Relaxed structures from a DFT study of these cases:
- a 2-atom Ti cluster on Si(111), with one CH3 on each top Si atom
- a single Ti adatom on Si(111), with one CH3 on each top Si atom
- a 3-atom Ti cluster on Si(111), with one CH3 on each top Si atom
- a 4-atom Ti cluster on Si(111), with one CH3 on each top Si atom
- a 5-atom Ti cluster on Si(111), with one CH3 on each top Si atom
- a 6-atom Ti cluster on Si(111), with one CH3 on each top Si atom

They can include metastable forms and reference structures, such as a clean host or a free molecule. Learned potentials proposed many of the starting structures, and made any amorphous part.

A slab (C9H36Si54Ti, net moment 2 μB), relaxed in r2SCAN+rVV10 with the first 27 atoms held:
100
Lattice="11.531 0 0 -5.7655 9.9861 0 0 0 29.4" pbc="T T F"
H 1.919 1.111 2
H 5.762 1.111 2
H 9.606 1.111 2
H -0.003 4.44 2
H 3.841 4.44 2
H 7.684 4.44 2
H -1.925 7.769 2
H 1.919 7.769 2
H 5.762 7.769 2
Si 1.919 1.111 3.496
Si 5.762 1.111 3.496
Si 9.606 1.111 3.496
Si -0.003 4.44 3.496
Si 3.841 4.44 3.496
Si 7.684 4.44 3.496
Si -1.925 7.769 3.496
Si 1.919 7.769 3.496
Si 5.762 7.769 3.496
Si 3.841 0.002 4.28
Si 7.684 0.002 4.28
Si 11.528 0.002 4.28
Si 1.919 3.33 4.28
Si 5.762 3.33 4.28
Si 9.606 3.33 4.28
Si -0.003 6.659 4.28
Si 3.841 6.659 4.28
Si 7.684 6.659 4.28
Si -0.002 0.001 6.609
Si 3.85 0.008 6.63
Si 7.681 0.005 6.628
Si 1.922 3.331 6.628
Si 5.762 3.33 6.629
Si 9.596 3.336 6.629
Si 3.841 6.648 6.628
Si -0.002 6.658 6.635
Si 7.683 6.655 6.629
Si -0.009 2.22 7.366
Si 3.843 2.224 7.41
Si 7.679 2.222 7.41
Si 1.915 5.547 7.407
Si 5.765 5.546 7.409
Si -1.925 5.554 7.412
Si -3.845 8.883 7.368
Si 0 8.876 7.412
Si 3.843 8.875 7.365
Si -0.015 2.161 9.702
Si -3.906 8.921 9.704
Si 3.894 8.906 9.7
Si 3.849 2.228 9.759
Si 7.668 2.229 9.759
Si -1.975 5.546 9.76
Si 1.963 5.51 9.754
Si 5.763 5.539 9.758
Si 0.001 8.923 9.761
Si 1.923 1.135 10.531
Si 9.582 1.113 10.532
Si -0.011 4.343 10.454
Si -2.016 7.839 10.458
Si 2.016 7.797 10.454
Si 5.765 7.754 10.53
Si 5.756 1.125 10.565
Si 3.858 4.433 10.566
Si 7.671 4.435 10.565
Ti -0.005 6.66 11.309
C 9.586 1.045 12.439
C 1.867 1.161 12.438
C -0.059 4.351 12.388
C 2.026 7.755 12.389
C 5.818 7.789 12.437
C -1.978 7.868 12.391
C 5.732 1.123 12.474
C 7.685 4.417 12.473
C 3.866 4.458 12.474
H -1.02 3.968 12.731
H 2.809 7.083 12.741
H -1.809 8.887 12.739
H 10.17 0.198 12.801
H 8.566 0.941 12.815
H 0.841 1.091 12.802
H 4.708 1.069 12.849
H 2.301 2.088 12.818
H 8.246 3.559 12.848
H 0.735 3.708 12.77
H 4.339 5.368 12.848
H 6.413 6.956 12.815
H -2.938 7.518 12.771
H 6.263 8.717 12.801
H 2.225 8.759 12.768
H 2.431 0.332 12.868
H 6.281 0.267 12.873
H 6.187 2.031 12.873
H 10.007 1.952 12.875
H 4.418 3.605 12.874
H 2.851 4.419 12.874
H 6.671 4.354 12.873
H 0.082 5.314 12.936
H 8.149 5.321 12.872
H -1.228 7.242 12.933
H 1.1 7.444 12.932
H 4.82 7.705 12.868

A slab (C9H36Si54Ti, net moment 2 μB), relaxed in PBEsol with the first 27 atoms held:
100
Lattice="11.531 0 0 -5.7655 9.9861 0 0 0 29.4" pbc="T T F"
H 1.919 1.111 2
H 5.762 1.111 2
H 9.606 1.111 2
H -0.003 4.44 2
H 3.841 4.44 2
H 7.684 4.44 2
H -1.925 7.769 2
H 1.919 7.769 2
H 5.762 7.769 2
Si 1.919 1.111 3.496
Si 5.762 1.111 3.496
Si 9.606 1.111 3.496
Si -0.003 4.44 3.496
Si 3.841 4.44 3.496
Si 7.684 4.44 3.496
Si -1.925 7.769 3.496
Si 1.919 7.769 3.496
Si 5.762 7.769 3.496
Si 3.841 0.002 4.28
Si 7.684 0.002 4.28
Si 11.528 0.002 4.28
Si 1.919 3.33 4.28
Si 5.762 3.33 4.28
Si 9.606 3.33 4.28
Si -0.003 6.659 4.28
Si 3.841 6.659 4.28
Si 7.684 6.659 4.28
Si -0.002 0.002 6.607
Si 3.851 0.01 6.626
Si 7.68 0.007 6.625
Si 1.923 3.333 6.625
Si 5.762 3.332 6.626
Si 9.595 3.338 6.626
Si 3.841 6.648 6.625
Si -0.002 6.66 6.632
Si 7.683 6.654 6.626
Si -0.009 2.224 7.359
Si 3.843 2.226 7.405
Si 7.679 2.223 7.405
Si 1.915 5.548 7.403
Si 5.765 5.546 7.405
Si -1.925 5.555 7.407
Si -3.842 8.883 7.361
Si 0.001 8.878 7.407
Si 3.841 8.875 7.358
Si -0.016 2.161 9.694
Si 1.961 5.511 9.749
Si -3.908 8.924 9.696
Si 3.896 8.909 9.693
Si 3.852 2.232 9.751
Si 7.665 2.233 9.751
Si -1.975 5.549 9.754
Si 5.763 5.536 9.751
Si 0.004 8.927 9.754
Si -0.014 4.347 10.438
Si -2.01 7.842 10.441
Si 2.014 7.798 10.439
Si 1.927 1.139 10.525
Si 9.577 1.118 10.525
Si 5.766 7.75 10.524
Si 5.757 1.126 10.559
Si 3.855 4.436 10.56
Si 7.674 4.438 10.558
Ti -0.003 6.662 11.252
C 9.586 1.054 12.431
C 1.872 1.159 12.431
C -0.053 4.402 12.365
C 1.986 7.739 12.367
C -1.935 7.846 12.368
C 5.815 7.788 12.43
C 5.736 1.129 12.466
C 7.683 4.42 12.465
C 3.867 4.456 12.467
H -1.009 3.992 12.726
H 2.799 7.092 12.73
H -1.79 8.877 12.728
H 10.208 0.222 12.796
H 8.561 0.91 12.811
H 0.841 1.043 12.798
H 4.706 1.036 12.844
H 2.269 2.114 12.813
H 8.283 3.578 12.845
H 0.774 3.792 12.76
H 4.308 5.392 12.844
H 6.45 6.972 12.81
H -2.883 7.455 12.767
H 6.225 8.742 12.796
H 2.131 8.757 12.763
H 2.481 0.347 12.858
H 6.324 0.287 12.867
H 9.976 1.988 12.864
H 6.162 2.064 12.863
H 4.459 3.616 12.865
H 6.661 4.317 12.863
H 2.845 4.375 12.869
H 0.057 5.396 12.897
H 8.114 5.352 12.865
H -1.142 7.236 12.896
H 1.056 7.37 12.897
H 4.81 7.66 12.861

A slab (C9H36Si54Ti, net moment 2 μB), relaxed in rev-vdW-DF2 with the first 27 atoms held:
100
Lattice="11.531 0 0 -5.7655 9.9861 0 0 0 29.4" pbc="T T F"
H 1.919 1.111 2
H 5.762 1.111 2
H 9.606 1.111 2
H -0.003 4.44 2
H 3.841 4.44 2
H 7.684 4.44 2
H -1.925 7.769 2
H 1.919 7.769 2
H 5.762 7.769 2
Si 1.919 1.111 3.496
Si 5.762 1.111 3.496
Si 9.606 1.111 3.496
Si -0.003 4.44 3.496
Si 3.841 4.44 3.496
Si 7.684 4.44 3.496
Si -1.925 7.769 3.496
Si 1.919 7.769 3.496
Si 5.762 7.769 3.496
Si 3.841 0.002 4.28
Si 7.684 0.002 4.28
Si 11.528 0.002 4.28
Si 1.919 3.33 4.28
Si 5.762 3.33 4.28
Si 9.606 3.33 4.28
Si -0.003 6.659 4.28
Si 3.841 6.659 4.28
Si 7.684 6.659 4.28
Si 3.851 0.009 6.638
Si 7.679 0.006 6.637
Si 11.529 0.001 6.617
Si 1.923 3.333 6.637
Si 5.762 3.331 6.638
Si 9.595 3.337 6.637
Si 3.841 6.647 6.637
Si -0.002 6.659 6.644
Si 7.684 6.654 6.637
Si -0.009 2.222 7.383
Si 3.843 2.225 7.429
Si 7.678 2.222 7.429
Si 1.916 5.547 7.429
Si 5.765 5.546 7.428
Si -1.924 5.554 7.433
Si -3.844 8.883 7.385
Si 0 8.877 7.432
Si 3.842 8.874 7.382
Si -0.017 2.161 9.727
Si -3.906 8.922 9.728
Si 3.893 8.905 9.726
Si 3.851 2.23 9.786
Si 7.666 2.231 9.785
Si -1.975 5.546 9.79
Si 1.963 5.509 9.784
Si 5.763 5.536 9.785
Si 0.002 8.924 9.789
Si -0.011 4.342 10.492
Si -2.013 7.84 10.492
Si 2.016 7.796 10.492
Si 1.924 1.137 10.564
Si 5.757 1.124 10.598
Si 9.578 1.114 10.565
Si 3.857 4.434 10.599
Si 7.674 4.436 10.598
Si 5.766 7.752 10.563
Ti -0.004 6.66 11.317
C -0.053 4.362 12.433
C 2.017 7.754 12.433
C -1.97 7.863 12.431
C 9.584 1.046 12.481
C 5.736 1.121 12.516
C 1.868 1.161 12.481
C 7.687 4.42 12.515
C 3.866 4.457 12.517
C 5.818 7.789 12.48
H 10.192 0.206 12.846
H 0.836 1.065 12.848
H 0.762 3.739 12.822
H -1.012 3.96 12.786
H 2.813 7.088 12.796
H -2.931 7.498 12.821
H 6.244 8.734 12.847
H 2.198 8.767 12.821
H -1.808 8.889 12.79
H 2.458 0.341 12.912
H 6.309 0.271 12.915
H 8.56 0.917 12.861
H 4.707 1.042 12.895
H 6.174 2.046 12.917
H 9.988 1.97 12.917
H 2.28 2.106 12.863
H 4.441 3.611 12.919
H 8.274 3.571 12.895
H 6.668 4.333 12.918
H 2.844 4.394 12.919
H 8.133 5.343 12.914
H 4.321 5.384 12.895
H 6.439 6.964 12.86
H 4.815 7.678 12.913
H 0.069 5.346 12.969
H -1.202 7.236 12.967
H 1.084 7.421 12.969

A slab (C9H36Si54Ti2, net moment 2 μB), relaxed in r2SCAN+rVV10 with the first 27 atoms held:
101
Lattice="11.531 0 0 -5.7655 9.9861 0 0 0 29.4" pbc="T T F"
H 1.919 1.111 2
H 5.762 1.111 2
H 9.606 1.111 2
H -0.003 4.44 2
H 3.841 4.44 2
H 7.684 4.44 2
H -1.925 7.769 2
H 1.919 7.769 2
H 5.762 7.769 2
Si 1.919 1.111 3.496
Si 5.762 1.111 3.496
Si 9.606 1.111 3.496
Si -0.003 4.44 3.496
Si 3.841 4.44 3.496
Si 7.684 4.44 3.496
Si -1.925 7.769 3.496
Si 1.919 7.769 3.496
Si 5.762 7.769 3.496
Si 3.841 0.002 4.28
Si 7.684 0.002 4.28
Si 11.528 0.002 4.28
Si 1.919 3.33 4.28
Si 5.762 3.33 4.28
Si 9.606 3.33 4.28
Si -0.003 6.659 4.28
Si 3.841 6.659 4.28
Si 7.684 6.659 4.28
Si 3.838 0.006 6.632
Si 7.683 0.002 6.635
Si 11.526 0.001 6.634
Si 1.916 3.33 6.63
Si 5.76 3.331 6.633
Si 9.603 3.332 6.633
Si -0.008 6.662 6.633
Si 3.839 6.659 6.634
Si 7.681 6.66 6.633
Si -0.008 2.222 7.421
Si 3.835 2.226 7.423
Si 7.68 2.223 7.424
Si 1.912 5.55 7.417
Si -1.93 5.552 7.425
Si 5.758 5.551 7.425
Si -3.849 8.881 7.423
Si -0.009 8.883 7.423
Si 3.837 8.878 7.428
Si 0 2.226 9.774
Si 3.835 2.228 9.775
Si 7.675 2.228 9.778
Si 1.913 5.542 9.769
Si -1.931 5.555 9.779
Si 5.759 5.553 9.777
Si -3.85 8.883 9.774
Si -0.016 8.889 9.775
Si 3.842 8.876 9.785
Si 1.901 7.765 10.541
Si 1.916 1.115 10.575
Si 5.751 1.122 10.576
Si 9.602 1.12 10.553
Si -0.014 4.444 10.573
Si 3.835 4.448 10.576
Si 7.677 4.446 10.578
Si -1.933 7.773 10.577
Si 5.767 7.769 10.578
C 1.911 1.115 12.481
C 9.613 1.116 12.475
C 5.721 1.159 12.474
C -0.027 4.424 12.48
C 7.667 4.44 12.484
C 3.81 4.468 12.482
C 1.86 7.738 12.458
C -1.933 7.769 12.483
C 5.797 7.768 12.48
H 10.225 0.27 12.825
H 8.577 0.967 12.829
H 6.054 2.131 12.844
H 2.496 6.931 12.841
H 0.835 7.591 12.811
H 2.251 8.73 12.796
H 2.518 0.298 12.875
H 6.38 0.409 12.926
H 0.9 0.997 12.873
H 4.713 0.988 12.857
H 2.316 2.05 12.873
H 10.014 2.051 12.871
H 0.569 3.597 12.869
H 4.402 3.65 12.895
H 8.245 3.603 12.879
H -1.045 4.314 12.859
H 2.791 4.366 12.86
H 6.65 4.353 12.87
H 0.38 5.35 12.89
H 4.22 5.404 12.868
H 8.097 5.362 12.881
H -1.354 6.928 12.872
H 6.354 6.913 12.866
H -2.947 7.683 12.876
H 4.792 7.736 12.913
H -1.497 8.688 12.88
H 6.273 8.673 12.864
Ti 9.08 0.18 14.936
Ti 2.336 8.534 14.899

A slab (C9H36Si54Ti2, net moment 2 μB), relaxed in r2SCAN+rVV10 with the first 27 atoms held:
101
Lattice="11.531 0 0 -5.7655 9.9861 0 0 0 29.4" pbc="T T F"
H 1.919 1.111 2
H 5.762 1.111 2
H 9.606 1.111 2
H -0.003 4.44 2
H 3.841 4.44 2
H 7.684 4.44 2
H -1.925 7.769 2
H 1.919 7.769 2
H 5.762 7.769 2
Si 1.919 1.111 3.496
Si 5.762 1.111 3.496
Si 9.606 1.111 3.496
Si -0.003 4.44 3.496
Si 3.841 4.44 3.496
Si 7.684 4.44 3.496
Si -1.925 7.769 3.496
Si 1.919 7.769 3.496
Si 5.762 7.769 3.496
Si 3.841 0.002 4.28
Si 7.684 0.002 4.28
Si 11.528 0.002 4.28
Si 1.919 3.33 4.28
Si 5.762 3.33 4.28
Si 9.606 3.33 4.28
Si -0.003 6.659 4.28
Si 3.841 6.659 4.28
Si 7.684 6.659 4.28
Si 3.838 0.003 6.633
Si 7.68 0.002 6.632
Si 11.525 0.003 6.633
Si 1.916 3.331 6.633
Si 5.758 3.331 6.633
Si 9.603 3.33 6.633
Si -0.003 6.66 6.631
Si 3.835 6.662 6.63
Si 7.683 6.662 6.632
Si -0.008 2.223 7.425
Si 3.835 2.223 7.425
Si 7.678 2.222 7.423
Si -1.926 5.552 7.418
Si 1.915 5.551 7.425
Si 5.755 5.555 7.415
Si -3.851 8.882 7.424
Si -0.009 8.88 7.425
Si 3.835 8.881 7.423
Si -0.007 2.224 9.778
Si 3.836 2.223 9.778
Si 7.679 2.211 9.776
Si -1.916 5.559 9.77
Si 1.915 5.554 9.778
Si 5.748 5.561 9.765
Si -3.85 8.886 9.777
Si -0.005 8.883 9.777
Si 3.833 8.883 9.775
Si 7.678 4.448 10.516
Si 1.912 1.118 10.577
Si 5.751 1.114 10.58
Si 9.603 1.114 10.576
Si -0.005 4.442 10.577
Si 3.834 4.442 10.574
Si -1.932 7.776 10.573
Si 1.912 7.772 10.576
Si 5.755 7.779 10.57
C 7.638 4.5 12.438
C 1.9 1.113 12.482
C 5.739 1.093 12.483
C 9.578 1.107 12.48
C 0.001 4.436 12.479
C 3.84 4.441 12.48
C -1.948 7.763 12.481
C 1.9 7.765 12.48
C 5.732 7.788 12.477
H 8.254 3.675 12.849
H 6.601 4.386 12.78
H 8.028 5.474 12.764
H 6.312 0.246 12.867
H 2.487 0.281 12.876
H 10.182 0.291 12.881
H 0.882 1.02 12.866
H 4.72 1.007 12.865
H 8.559 0.989 12.855
H 2.322 2.038 12.879
H 6.178 1.998 12.91
H 9.966 2.045 12.887
H 0.637 3.635 12.862
H 4.44 3.616 12.873
H -0.998 4.276 12.895
H 2.828 4.331 12.874
H 0.378 5.38 12.876
H 4.249 5.374 12.873
H -1.375 6.92 12.874
H 2.498 6.941 12.873
H 6.335 6.976 12.887
H -2.969 7.685 12.86
H 0.884 7.65 12.862
H 4.715 7.672 12.855
H -1.515 8.679 12.885
H 2.304 8.697 12.88
H 6.13 8.727 12.866
Ti 7.85 4.362 14.939
Ti 8.46 2.845 15.904

A slab (C9H36Si54Ti2, net moment 2 μB), relaxed in r2SCAN+rVV10 with the first 27 atoms held:
101
Lattice="11.531 0 0 -5.7655 9.9861 0 0 0 29.4" pbc="T T F"
H 1.919 1.111 2
H 5.762 1.111 2
H 9.606 1.111 2
H -0.003 4.44 2
H 3.841 4.44 2
H 7.684 4.44 2
H -1.925 7.769 2
H 1.919 7.769 2
H 5.762 7.769 2
Si 1.919 1.111 3.496
Si 5.762 1.111 3.496
Si 9.606 1.111 3.496
Si -0.003 4.44 3.496
Si 3.841 4.44 3.496
Si 7.684 4.44 3.496
Si -1.925 7.769 3.496
Si 1.919 7.769 3.496
Si 5.762 7.769 3.496
Si 3.841 0.002 4.28
Si 7.684 0.002 4.28
Si 11.528 0.002 4.28
Si 1.919 3.33 4.28
Si 5.762 3.33 4.28
Si 9.606 3.33 4.28
Si -0.003 6.659 4.28
Si 3.841 6.659 4.28
Si 7.684 6.659 4.28
Si 3.838 0.004 6.633
Si 7.684 0.005 6.63
Si 11.525 0.004 6.632
Si 1.916 3.332 6.633
Si 5.759 3.332 6.633
Si 9.602 3.328 6.631
Si -0.005 6.659 6.632
Si 3.838 6.661 6.633
Si 7.68 6.661 6.633
Si -0.008 2.224 7.425
Si 3.835 2.224 7.425
Si 7.677 2.223 7.425
Si -1.931 5.548 7.417
Si 1.915 5.552 7.424
Si 5.757 5.552 7.425
Si -3.852 8.882 7.423
Si -0.004 8.882 7.415
Si 3.837 8.882 7.423
Si -0.007 2.224 9.777
Si 3.834 2.227 9.778
Si 7.679 2.225 9.779
Si -1.931 5.54 9.768
Si 1.917 5.553 9.777
Si 5.757 5.555 9.778
Si -3.862 8.891 9.776
Si 0.005 8.89 9.765
Si 3.839 8.886 9.775
Si -1.928 7.772 10.514
Si 1.913 1.122 10.581
Si 5.753 1.119 10.575
Si 9.599 1.118 10.576
Si -0.007 4.444 10.572
Si 3.835 4.446 10.577
Si 7.672 4.444 10.576
Si 1.917 7.774 10.57
Si 5.752 7.773 10.577
C -1.883 7.755 12.438
C 1.886 1.131 12.484
C 5.736 1.098 12.48
C 9.584 1.117 12.481
C -0.022 4.448 12.48
C 3.824 4.443 12.482
C 7.655 4.433 12.479
C 1.921 7.773 12.477
C 5.743 7.786 12.48
H -1.246 6.92 12.757
H -2.911 7.639 12.832
H -1.468 8.704 12.801
H 2.449 0.297 12.912
H 6.342 0.277 12.87
H 10.183 0.297 12.879
H 4.72 0.979 12.864
H 8.568 1.008 12.863
H 0.863 1.052 12.857
H 6.137 2.027 12.888
H 2.314 2.055 12.877
H 9.99 2.051 12.876
H 0.554 3.611 12.879
H 4.41 3.611 12.877
H 8.284 3.633 12.875
H 2.808 4.347 12.866
H 6.642 4.279 12.856
H -1.041 4.365 12.864
H 0.416 5.368 12.874
H 4.249 5.368 12.878
H 8.011 5.378 12.898
H 2.531 6.955 12.865
H 6.349 6.976 12.892
H 0.912 7.652 12.875
H 4.729 7.677 12.869
H 2.323 8.709 12.869
H 6.151 8.724 12.866
Ti -2.074 7.619 14.934
Ti -3.561 8.175 15.979

A slab (C9H36Si54Ti2, net moment 2 μB), relaxed in r2SCAN+rVV10 with the first 27 atoms held:
101
Lattice="11.531 0 0 -5.7655 9.9861 0 0 0 29.4" pbc="T T F"
H 1.919 1.111 2
H 5.762 1.111 2
H 9.606 1.111 2
H -0.003 4.44 2
H 3.841 4.44 2
H 7.684 4.44 2
H -1.925 7.769 2
H 1.919 7.769 2
H 5.762 7.769 2
Si 1.919 1.111 3.496
Si 5.762 1.111 3.496
Si 9.606 1.111 3.496
Si -0.003 4.44 3.496
Si 3.841 4.44 3.496
Si 7.684 4.44 3.496
Si -1.925 7.769 3.496
Si 1.919 7.769 3.496
Si 5.762 7.769 3.496
Si 3.841 0.002 4.28
Si 7.684 0.002 4.28
Si 11.528 0.002 4.28
Si 1.919 3.33 4.28
Si 5.762 3.33 4.28
Si 9.606 3.33 4.28
Si -0.003 6.659 4.28
Si 3.841 6.659 4.28
Si 7.684 6.659 4.28
Si 3.837 0.003 6.633
Si 7.681 0.003 6.633
Si 11.525 0.001 6.632
Si 1.916 3.329 6.633
Si 5.759 3.332 6.633
Si 9.602 3.33 6.633
Si -0.006 6.661 6.632
Si 3.841 6.662 6.63
Si 7.68 6.661 6.632
Si -0.009 2.22 7.421
Si 3.836 2.223 7.425
Si 7.678 2.223 7.425
Si -1.931 5.552 7.419
Si 1.917 5.553 7.415
Si 5.758 5.552 7.424
Si -3.851 8.88 7.426
Si -0.008 8.881 7.424
Si 3.835 8.88 7.424
Si -0.01 2.211 9.774
Si 3.836 2.224 9.777
Si 7.678 2.225 9.777
Si -1.94 5.559 9.771
Si 1.926 5.56 9.766
Si 5.76 5.556 9.776
Si -3.852 8.883 9.779
Si -0.008 8.885 9.777
Si 3.838 8.883 9.776
Si -0.007 4.445 10.518
Si 1.914 1.116 10.579
Si 5.755 1.117 10.577
Si 9.593 1.115 10.578
Si 3.838 4.444 10.571
Si 7.674 4.442 10.575
Si -1.931 7.776 10.574
Si 1.912 7.777 10.57
Si 5.755 7.774 10.577
C 0.016 4.451 12.441
C 1.904 1.116 12.483
C 5.744 1.11 12.482
C 9.572 1.095 12.481
C 3.834 4.443 12.478
C 7.666 4.449 12.477
C -1.943 7.768 12.481
C 1.897 7.761 12.478
C 5.742 7.774 12.481
H 0.632 3.612 12.797
H -1.01 4.315 12.827
H 0.436 5.403 12.791
H 2.476 0.275 12.879
H 6.335 0.281 12.874
H 10.175 0.274 12.872
H 0.889 1.045 12.879
H 4.727 1.008 12.865
H 8.553 0.972 12.853
H 2.348 2.031 12.88
H 6.163 2.036 12.88
H 9.967 2.022 12.908
H 4.445 3.628 12.87
H 8.291 3.653 12.889
H 2.823 4.316 12.87
H 6.655 4.312 12.864
H 4.231 5.38 12.872
H 8.045 5.394 12.87
H -1.345 6.944 12.876
H 2.49 6.931 12.868
H 6.342 6.954 12.879
H -2.957 7.655 12.866
H 0.879 7.661 12.859
H 4.726 7.662 12.863
H -1.534 8.698 12.881
H 2.313 8.685 12.882
H 6.146 8.708 12.876
Ti -0.115 4.34 14.97
Ti -1.101 3.122 16.04

A slab (C9H36Si54Ti2, net moment 2 μB), relaxed in r2SCAN+rVV10 with the first 27 atoms held:
101
Lattice="11.531 0 0 -5.7655 9.9861 0 0 0 29.4" pbc="T T F"
H 1.919 1.111 2
H 5.762 1.111 2
H 9.606 1.111 2
H -0.003 4.44 2
H 3.841 4.44 2
H 7.684 4.44 2
H -1.925 7.769 2
H 1.919 7.769 2
H 5.762 7.769 2
Si 1.919 1.111 3.496
Si 5.762 1.111 3.496
Si 9.606 1.111 3.496
Si -0.003 4.44 3.496
Si 3.841 4.44 3.496
Si 7.684 4.44 3.496
Si -1.925 7.769 3.496
Si 1.919 7.769 3.496
Si 5.762 7.769 3.496
Si 3.841 0.002 4.28
Si 7.684 0.002 4.28
Si 11.528 0.002 4.28
Si 1.919 3.33 4.28
Si 5.762 3.33 4.28
Si 9.606 3.33 4.28
Si -0.003 6.659 4.28
Si 3.841 6.659 4.28
Si 7.684 6.659 4.28
Si 3.838 0.002 6.634
Si 7.68 0.005 6.634
Si 11.524 0 6.632
Si 1.917 3.33 6.633
Si 5.759 3.334 6.631
Si 9.602 3.333 6.633
Si -0.004 6.661 6.633
Si 3.84 6.661 6.629
Si 7.682 6.66 6.631
Si -0.008 2.221 7.418
Si 3.838 2.223 7.424
Si 7.678 2.227 7.423
Si -1.929 5.553 7.424
Si 1.918 5.551 7.418
Si 5.758 5.554 7.421
Si -3.852 8.879 7.423
Si -0.008 8.88 7.426
Si 3.833 8.879 7.422
Si -0.006 2.224 9.769
Si 3.85 2.232 9.779
Si 7.676 2.233 9.775
Si -1.939 5.559 9.777
Si 1.92 5.556 9.768
Si 5.759 5.555 9.773
Si -3.852 8.874 9.776
Si -0.007 8.883 9.78
Si 3.834 8.876 9.775
Si 1.923 1.115 10.544
Si 9.595 1.114 10.546
Si -0.011 4.45 10.539
Si 5.763 1.114 10.58
Si 3.838 4.449 10.577
Si 7.675 4.45 10.582
Si -1.93 7.776 10.58
Si 1.909 7.769 10.577
Si 5.751 7.773 10.577
C 0.044 4.421 12.444
C 1.889 1.091 12.46
C 5.771 1.113 12.485
C 9.537 1.106 12.45
C 3.866 4.438 12.483
C 7.66 4.501 12.482
C 1.884 7.723 12.481
C -1.96 7.784 12.485
C 5.71 7.769 12.482
H 8.578 0.73 12.811
H 0.878 0.799 12.78
H 0.867 3.764 12.755
H 7.996 5.477 12.837
H 4.687 7.665 12.845
H 6.33 0.26 12.873
H 2.572 0.351 12.881
H 10.305 0.46 12.893
H 4.757 1.056 12.886
H 6.234 2.021 12.878
H 2.156 2.064 12.885
H 9.602 2.125 12.878
H 4.461 3.602 12.856
H 8.319 3.755 12.932
H -0.902 4.088 12.909
H 2.865 4.35 12.906
H 6.655 4.333 12.872
H 0.262 5.4 12.873
H 4.304 5.358 12.873
H -1.416 6.931 12.897
H 2.46 6.876 12.859
H 6.297 6.945 12.89
H 0.862 7.623 12.851
H -2.984 7.734 12.859
H 2.306 8.631 12.914
H -1.503 8.694 12.881
H 6.113 8.695 12.895
Ti -0.137 2.281 14.243
Ti -0.887 2.738 15.927

A slab (C9H36Si54Ti2, net moment 1.5 μB), relaxed in r2SCAN+rVV10 with the first 27 atoms held:
101
Lattice="11.531 0 0 -5.7655 9.9861 0 0 0 29.4" pbc="T T F"
H 1.919 1.111 2
H 5.762 1.111 2
H 9.606 1.111 2
H -0.003 4.44 2
H 3.841 4.44 2
H 7.684 4.44 2
H -1.925 7.769 2
H 1.919 7.769 2
H 5.762 7.769 2
Si 1.919 1.111 3.496
Si 5.762 1.111 3.496
Si 9.606 1.111 3.496
Si -0.003 4.44 3.496
Si 3.841 4.44 3.496
Si 7.684 4.44 3.496
Si -1.925 7.769 3.496
Si 1.919 7.769 3.496
Si 5.762 7.769 3.496
Si 3.841 0.002 4.28
Si 7.684 0.002 4.28
Si 11.528 0.002 4.28
Si 1.919 3.33 4.28
Si 5.762 3.33 4.28
Si 9.606 3.33 4.28
Si -0.003 6.659 4.28
Si 3.841 6.659 4.28
Si 7.684 6.659 4.28
Si 7.687 0.004 6.629
Si 11.524 0.004 6.626
Si -1.919 3.327 6.632
Si 1.919 3.339 6.632
Si 5.775 3.335 6.628
Si 0.001 6.643 6.632
Si 3.825 6.652 6.644
Si 7.687 6.651 6.628
Si -1.936 9.979 6.601
Si 3.849 2.21 7.348
Si -0.015 8.876 7.349
Si 0.005 2.221 7.409
Si 7.694 2.222 7.412
Si -1.924 5.543 7.415
Si 5.76 5.558 7.404
Si -3.85 8.875 7.384
Si 3.843 8.876 7.403
Si 1.91 5.543 7.461
Si 3.871 2.158 9.677
Si 5.838 5.567 9.748
Si -3.785 8.905 9.726
Si -0.051 8.914 9.677
Si 3.888 8.936 9.746
Si 0.014 2.211 9.761
Si 7.712 2.231 9.763
Si -1.918 5.543 9.771
Si 1.914 5.544 9.852
Si 3.922 4.339 10.408
Si 1.872 7.884 10.398
Si 1.95 1.127 10.534
Si 5.797 1.112 10.523
Si -1.904 7.759 10.539
Si 5.843 7.828 10.51
Si 9.632 1.131 10.568
Si -0.015 4.417 10.553
Si 7.701 4.441 10.572
Ti 3.779 6.625 11.382
C 3.929 4.333 12.314
C 1.856 7.899 12.306
C 5.791 1.023 12.43
C 2.033 1.109 12.44
C -2.014 7.751 12.445
C 5.77 7.878 12.436
C 9.663 1.126 12.481
C -0.271 4.287 12.489
C 7.578 4.437 12.481
H -1.142 3.648 12.618
Ti 1.721 5.462 12.594
H 3.104 3.685 12.673
H 0.891 7.476 12.657
H 5.256 0.138 12.779
H 3.06 0.962 12.778
H 6.814 0.966 12.808
H 7.088 3.525 12.827
H 4.83 3.956 12.794
H 6.982 5.284 12.825
H -2.703 6.964 12.759
H -2.392 8.7 12.828
H 1.91 8.877 12.78
H 5.614 8.906 12.764
H 9.251 0.197 12.878
H 1.424 0.305 12.857
H 10.685 1.218 12.855
H 5.319 1.899 12.876
H 9.077 1.95 12.894
H 1.677 2.047 12.87
H 3.777 5.348 12.915
H 2.668 7.296 12.92
H 6.709 7.518 12.858
H -1.056 7.554 12.93
H 8.55 4.496 12.971
H -0.529 5.237 12.999
H 4.985 7.284 12.974
H 0.511 3.763 13.092
